Relaxed point defects in PbPtBr6 (C2/c)

Each is one defect in a periodic cell, named by the atoms that it adds and removes. Nearby atoms may have rearranged, and its site needn't be the most stable one. Unless it was free, the lattice is the bulk crystal's, which may come from another functional.

K in place of one Pb atom (Br36KPb5Pt6, charge -1), relaxed in r2SCAN+rVV10:
48
Lattice="-9.7518 0 -0.2306 -0.1077 0 -10.6076 -4.8759 -13.7433 -0.1153" pbc="T T T"
Pt -7.422 -6.865 -10.76
Br -6.802 -4.468 -10.722
Br -4.853 -10.825 -10.083
Br -9.732 -6.276 -10.089
Br -4.87 -1.681 -10.058
Br -11.671 -11.548 -8.527
Br -6.853 -7.152 -8.362
Br -2.028 -2.575 -8.278
Pb -9.826 -8.745 -8.181
K -4.963 -13.429 -8.071
Pb -4.954 -3.922 -8.071
Br -7.879 -2.579 -7.872
Br -7.95 -11.544 -7.844
Br -3.036 -7.166 -7.791
Br -9.922 -6.278 -6.267
Br -5.034 -1.674 -6.082
Br -5.034 -10.828 -6.008
Br -12.862 -13.653 -5.582
Br -11.622 -9.259 -5.554
Br -7.973 -8.995 -5.456
Pt -7.355 -2.307 -5.452
Pt -7.367 -11.396 -5.435
Pt -2.489 -6.865 -5.39
Br -6.736 -4.712 -5.438
Br -3.108 -4.467 -5.441
Br -1.929 -0.064 -5.253
Br -9.724 -12.016 -4.841
Br -9.682 -2.902 -4.824
Br -4.815 -7.468 -4.741
Br -11.709 -6.558 -3.208
Br -6.835 -11.158 -3.02
Br -6.819 -2.066 -3.044
Pb -9.779 -9.801 -2.883
Pb -9.765 -0.566 -2.885
Pb -4.904 -5.227 -2.773
Br -12.739 -11.172 -2.73
Br -7.869 -6.568 -2.561
Br -2.997 -2.099 -2.497
Br -9.833 -12.025 -0.95
Br -9.872 -2.911 -0.956
Br -5.001 -7.479 -0.833
Pt -12.177 -11.4 -0.321
Br -11.575 -8.998 -0.312
Br -7.868 -0.069 -0.26
Br -6.699 -13.661 -0.206
Br -7.934 -9.26 -0.202
Br -3.062 -4.721 -0.089
Pt -2.445 -2.316 -0.093

K in place of one Pb atom (Br36KPb5Pt6, charge +1, atomic moments summing to 1.6 μB), relaxed in r2SCAN+rVV10:
48
Lattice="-9.7518 0 -0.2306 -0.1077 0 -10.6076 -4.8759 -13.7433 -0.1153" pbc="T T T"
Br -11.561 -9.024 -10.866
Pt -12.167 -11.435 -10.807
Pt -7.388 -6.876 -10.773
Br -7.928 -0.078 -10.776
Br -9.705 -6.227 -10.152
Br -4.882 -1.676 -10.07
Br -4.641 -10.765 -9.701
Br -11.404 -11.665 -8.454
Br -6.856 -7.095 -8.358
Br -2.078 -2.635 -8.265
Pb -9.846 -8.447 -8.177
K -4.979 -13.717 -8.075
Pb -4.987 -3.931 -8.063
Br -8.192 -11.711 -7.919
Br -7.857 -2.633 -7.885
Br -3.023 -7.176 -7.785
Br -5.218 -10.784 -6.414
Br -9.96 -6.234 -6.19
Br -5.048 -1.677 -6.068
Br -12.87 -13.601 -5.619
Pt -7.46 -11.431 -5.564
Br -8.069 -9.019 -5.559
Br -11.678 -9.289 -5.517
Pt -7.383 -2.27 -5.463
Pt -2.533 -6.89 -5.366
Br -6.778 -4.667 -5.398
Br -3.145 -4.488 -5.418
Br -1.958 -0.076 -5.309
Br -9.726 -2.862 -4.88
Br -4.865 -7.505 -4.77
Br -9.725 -12.035 -4.749
Br -6.721 -11.092 -3.223
Br -11.753 -6.608 -3.184
Br -6.875 -1.989 -3.052
Pb -9.711 -9.645 -2.881
Pb -9.767 -0.648 -2.888
Pb -4.89 -5.256 -2.791
Br -7.845 -6.655 -2.579
Br -12.84 -11.152 -2.526
Br -2.964 -2.036 -2.494
Br -9.806 -12.048 -1.038
Br -9.858 -2.878 -0.907
Br -4.956 -7.499 -0.786
Br -6.703 -13.621 -0.178
Br -7.846 -9.288 -0.185
Br -6.676 -4.476 -0.173
Br -3.059 -4.679 -0.129
Pt -2.448 -2.288 -0.082

K in place of one Pb atom (Br36KPb5Pt6, atomic moments summing to 0.8 μB), loosely relaxed in r2SCAN+rVV10:
48
Lattice="-9.7518 0 -0.2306 -0.1077 0 -10.6076 -4.8759 -13.7433 -0.1153" pbc="T T T"
Pt -12.173 -11.406 -10.871
Br -7.962 -9.289 -10.783
Pt -7.385 -6.881 -10.766
Br -9.699 -6.239 -10.134
Br -4.872 -1.683 -10.074
Br -4.636 -10.796 -9.721
Br -11.413 -11.608 -8.507
Br -6.841 -7.11 -8.355
Br -2.058 -2.623 -8.272
Pb -9.841 -8.538 -8.185
K -4.981 -13.718 -8.075
Pb -4.98 -3.929 -8.082
Br -8.213 -11.634 -7.859
Br -7.883 -2.629 -7.88
Br -3.032 -7.178 -7.787
Br -5.249 -10.804 -6.403
Br -9.954 -6.238 -6.22
Br -5.057 -1.683 -6.084
Br -12.863 -13.619 -5.592
Pt -7.473 -11.403 -5.495
Br -11.669 -9.287 -5.53
Br -8.065 -8.991 -5.516
Pt -7.386 -2.29 -5.458
Pt -2.518 -6.887 -5.374
Br -6.772 -4.691 -5.415
Br -3.15 -4.49 -5.427
Br -1.973 -0.055 -5.277
Br -9.723 -2.871 -4.848
Br -9.754 -12.031 -4.738
Br -4.844 -7.51 -4.746
Br -6.729 -11.079 -3.162
Br -11.729 -6.589 -3.195
Br -6.85 -2.034 -3.051
Pb -9.731 -9.688 -2.875
Pb -9.77 -0.603 -2.882
Pb -4.889 -5.248 -2.779
Br -12.833 -11.121 -2.591
Br -7.842 -6.644 -2.57
Br -2.972 -2.068 -2.499
Br -9.792 -12.04 -1.034
Br -9.854 -2.884 -0.929
Br -4.954 -7.502 -0.798
Br -11.469 -8.995 -0.28
Br -6.705 -13.63 -0.2
Br -6.674 -4.478 -0.158
Br -7.818 -0.058 -0.219
Br -3.05 -4.702 -0.113
Pt -2.439 -2.302 -0.09
